Relaxed surfaces of TbTaC2 (R-3m)

Miller indices refer to the conventional cell with roughly a = 3.3 Å, c = 16.9 Å. A slab's termination, or an adsorbate's site, needn't be the most stable one. Unless it was free, the lattice is the bulk crystal's, which may come from another functional.

A (10-14) slab with NH3 added as an adsorbate (C16H3NTa8Tb8), relaxed in r2SCAN with the first 16 atoms held:
36
Lattice="6.6054 0 0 0 6.7855 0 0 0 22.699" pbc="T T F"
Tb 1.651 1.93 6.456
Tb 4.954 1.93 6.456
C 0 3.876 6.508
C 3.303 3.876 6.508
C 0 0.088 6.689
C 3.303 0.088 6.689
Ta 1.651 5.343 6.776
Ta 4.954 5.343 6.776
C 1.651 5.415 8.821
C 4.954 5.415 8.821
Ta 0 0.224 8.911
Ta 3.303 0.224 8.911
Tb 0 3.523 8.942
Tb 3.303 3.523 8.942
C 1.651 1.703 8.991
C 4.954 1.703 8.991
C 0 0.262 11.188
C 3.303 0.255 11.215
Ta 1.643 1.732 11.289
Ta 4.962 1.732 11.289
Tb 1.647 5.225 11.259
Tb 4.958 5.225 11.259
C 0 3.327 11.381
C 3.303 3.333 11.377
Ta 0 3.396 13.419
Ta 3.303 3.395 13.422
C 1.655 1.879 13.518
C 4.951 1.879 13.518
Tb 3.303 0.023 13.711
C 1.651 4.871 13.703
C 4.954 4.871 13.703
Tb 0 0.007 13.832
N 0 0.645 16.327
H 0.813 1.244 16.423
H 5.793 1.244 16.423
H 0 6.756 17.082

A (10-14) slab with NH3 added as an adsorbate (C16H3NTa8Tb8), relaxed in r2SCAN with the first 16 atoms held:
36
Lattice="6.6054 0 0 0 6.7855 0 0 0 22.699" pbc="T T F"
Tb 1.651 1.93 6.456
Tb 4.954 1.93 6.456
C 0 3.876 6.508
C 3.303 3.876 6.508
C 0 0.088 6.689
C 3.303 0.088 6.689
Ta 1.651 5.343 6.776
Ta 4.954 5.343 6.776
C 1.651 5.415 8.821
C 4.954 5.415 8.821
Ta 0 0.224 8.911
Ta 3.303 0.224 8.911
Tb 0 3.523 8.942
Tb 3.303 3.523 8.942
C 1.651 1.703 8.991
C 4.954 1.703 8.991
C 0 0.253 11.197
C 3.302 0.262 11.218
Ta 1.669 1.756 11.292
Ta 4.939 1.756 11.293
Tb 1.655 5.22 11.258
Tb 4.949 5.22 11.258
C 3.301 3.321 11.373
C 6.604 3.333 11.383
Ta 6.603 3.395 13.419
C 1.634 1.869 13.519
C 4.975 1.868 13.519
Ta 3.298 3.426 13.498
Tb 0.001 0.03 13.713
Tb 3.304 0.039 13.707
C 1.654 4.879 13.71
C 4.956 4.88 13.711
N 3.303 3.178 15.886
H 2.463 2.687 16.171
H 4.125 2.654 16.165
H 3.323 4.085 16.333
